Relaxed crystal structures

GdAgTe2 (P-421m), relaxed in r2SCAN+rVV10:
{"group": "P-42_1m", "cell": {"a": 7.147, "c": 4.668}, "sites": [["Ag", "2a", 0, 0, 0], ["Gd", "2c", 0, 0.5, 0.1997], ["Te", "4e", 0.2029, 0.7029, 0.7136]]}

MgMnTe2 (P-3m1), relaxed in HSEsol:
{"group": "P-3m1", "cell": {"a": 4.145, "c": 6.729}, "sites": [["Mg", "1a", 0, 0, 0], ["Mn", "1b", 0, 0, 0.5], ["Te", "2d", "1/3", "2/3", 0.2538]]}

GdAg3Te3 (R-3), relaxed in r2SCAN+rVV10:
{"group": "R-3", "cell": {"a": 7.754, "c": 21.988}, "sites": [["Ag", "18f", 0.0027, 0.3617, 0.3703], ["Gd", "6c", 0, 0, 0.1668], ["Te", "18f", 0.0005, 0.6833, 0.4258]]}
